Relaxed surfaces of Th2RuSi3 (Imm2)

Miller indices refer to the conventional cell with roughly a = 4.1 Å, b = 4.2 Å, c = 14.4 Å. A slab's termination, or an adsorbate's site, needn't be the most stable one. Unless it was free, the lattice is the bulk crystal's, which may come from another functional.

A (112) slab (5 Ru, 15 Si and 10 Th atoms), relaxed in r2SCAN with the first 6 atoms held:
30
Lattice="5.8621 0 0 -0.1188 7.7646 0 0 0 27.3755" pbc="T T F"
Si 4.575 7.191 13.235
Si 0.238 3.353 13.253
Th 1.763 0.497 13.671
Th 3.169 4.445 13.698
Si 4.694 1.622 14.129
Ru 0.238 5.533 14.141
Si 4.431 1.649 7.886
Si 0.275 5.524 7.921
Th 1.562 2.668 8.323
Th 3.054 6.705 8.455
Ru 0.232 0.037 8.602
Si 4.507 3.896 8.612
Si 1.584 0.503 10.549
Si 3.12 4.432 10.532
Th 4.602 1.625 10.982
Th 0.154 5.541 11.039
Si 1.664 2.747 11.387
Ru 3.096 6.656 11.352
Si 3.261 2.262 15.966
Si 1.788 6.06 15.956
Th 0.301 3.337 16.336
Th 4.679 7.199 16.37
Si 1.841 0.502 16.841
Ru 3.16 4.387 17.135
Si 4.878 5.002 18.701
Si 0.55 1.113 18.842
Ru 0.834 3.479 18.933
Th 3.438 2.169 18.976
Th 1.871 6.146 19.058
Si 4.731 7.259 19.509

A (110) slab (10 Ru, 30 Si and 20 Th atoms), relaxed in r2SCAN:
60
Lattice="5.8621 0 0 0 14.3822 0 0 0 30.2633" pbc="T T F"
Si 0.11 5.919 7.956
Th 2.929 7.121 8.013
Ru 5.577 8.246 8.39
Si 4.377 4.67 9.186
Si 1.518 9.594 9.259
Th 4.556 10.734 9.319
Si 1.704 11.969 9.317
Si 4.316 2.347 9.384
Th 1.468 3.496 9.402
Ru 3.239 8.394 10.456
Si 0.174 13.27 10.525
Ru 0.183 1.261 10.644
Th 3.094 0.009 10.821
Si 3.143 6.004 10.828
Th 0.213 7.193 10.872
Si 4.662 11.974 12.137
Th 4.596 3.553 12.245
Si 1.655 4.727 12.21
Si 4.568 9.574 12.185
Th 1.697 10.742 12.219
Si 1.613 2.334 12.267
Ru 3.202 1.15 13.634
Si 3.174 13.173 13.61
Th 0.231 14.373 13.636
Si 0.273 5.994 13.748
Th 3.194 7.181 13.72
Ru 0.23 8.359 13.65
Si 4.685 2.342 15.149
Si 1.771 9.533 15.114
Th 4.707 10.721 15.103
Si 1.776 11.929 15.108
Th 1.749 3.53 15.16
Si 4.681 4.738 15.155
Si 0.321 13.185 16.515
Th 3.263 14.372 16.543
Ru 0.365 1.168 16.613
Th 0.363 7.181 16.628
Ru 3.254 8.341 16.63
Si 3.282 5.981 16.654
Th 4.759 3.551 18.044
Si 4.843 9.526 17.996
Th 1.86 10.744 18.018
Si 1.888 2.382 18.078
Si 1.795 4.783 18.126
Si 4.801 11.918 18.054
Th 0.382 0.002 19.391
Th 3.363 7.2 19.442
Si 3.313 13.195 19.435
Ru 0.411 8.452 19.62
Si 0.42 6.079 19.738
Ru 3.218 1.203 19.807
Th 1.9 3.542 20.944
Si 4.753 4.778 20.946
Si 2.141 9.538 20.879
Th 4.988 10.687 20.861
Si 4.938 2.403 21.004
Si 2.08 11.861 21.077
Ru 0.88 1.055 21.873
Si 0.484 13.11 22.307
Th 3.527 14.312 22.25

A (101) slab (4 Ru, 12 Si and 8 Th atoms), relaxed in r2SCAN with the first 10 atoms held:
24
Lattice="4.2284 0 0 -2.1142 7.4722 0 0 0 30.2927" pbc="T T F"
Si 0 4.677 12.393
Ru 0 6.943 13.033
Si 0 0.619 13.357
Si 0 2.901 14.001
Th 2.114 5.26 14.668
Th 2.114 1.18 15.625
Si 0 3.574 16.301
Ru 0 5.839 16.941
Si 2.114 6.988 17.265
Si 0 1.798 17.909
Th 2.114 3.448 8.079
Si 0 5.715 8.436
Ru 2.114 0.605 9.162
Si 0 1.693 9.309
Si 0 3.995 10.116
Th 2.114 6.373 10.708
Th 2.114 2.237 11.686
Th 2.114 4.165 18.552
Th 2.114 0.075 19.613
Si 0 2.452 20.168
Ru 0 4.642 20.996
Si 2.114 5.947 21.157
Si 0 0.801 21.88
Th 2.114 3.095 22.211

A (103) slab (5 Ru, 15 Si and 10 Th atoms), relaxed in r2SCAN with the first 12 atoms held:
30
Lattice="4.2284 0 0 -2.1142 9.4236 0 0 0 30.3248" pbc="T T F"
Ru 0 3.756 12.43
Th 0 6.86 12.399
Th 2.114 1.547 13.22
Si 2.114 4.666 13.201
Si 2.114 8.759 14.007
Si 2.114 6.475 14.733
Ru 0 1.131 15.528
Th 0 4.236 15.497
Si 2.114 2.042 16.299
Th 0 8.347 16.318
Si 2.114 6.135 17.105
Si 2.114 3.851 17.832
Si 0 4.5 8.002
Si 0 2.208 8.521
Th 2.114 0.11 9.379
Ru 0 6.253 9.522
Si 2.114 7.366 9.866
Th 2.114 4.172 10.194
Si 0 1.933 10.895
Si 2.114 9.067 11.604
Th 0 1.613 18.631
Ru 2.114 7.896 18.712
Th 0 5.659 19.326
Si 0 8.876 19.358
Si 2.114 3.463 20.196
Si 2.114 1.138 21.112
Th 2.114 8.226 21.512
Ru 2.114 5.102 21.914
Th 0 3.16 22.297
Si 0 6.143 22.391

A (105) slab (5 Ru, 15 Si and 10 Th atoms), relaxed in r2SCAN with the first 8 atoms held:
30
Lattice="4.2284 0 0 -2.1142 12.4397 0 0 0 25.9821" pbc="T T F"
Si 2.114 2.209 11.131
Ru 2.114 10.646 12.504
Th 0 8.311 12.719
Si 2.114 5.972 12.93
Si 2.114 3.58 13.066
Th 0 1.221 13.248
Si 0 11.336 13.478
Ru 2.114 7.333 14.851
Si -0.001 0.089 8.189
Th 2.114 2.58 8.174
Ru 0 4.514 8.247
Si 2.113 10.155 8.333
Si 2.114 5.683 8.482
Th -0.001 7.901 8.66
Ru 0 1.702 9.967
Th -0.001 11.615 10.347
Si 2.114 9.316 10.57
Si 2.114 6.912 10.667
Th 0 4.596 10.924
Th 0.001 5.025 14.971
Si 2.113 2.68 15.306
Si 2.114 0.257 15.442
Si 0 8.156 15.747
Th 2.114 10.419 15.684
Th 0 1.708 17.32
Ru 2.114 3.899 17.323
Th 2.115 7.057 17.674
Si -0.002 11.801 17.664
Si 0.001 9.362 17.821
Si 0 4.716 18.047
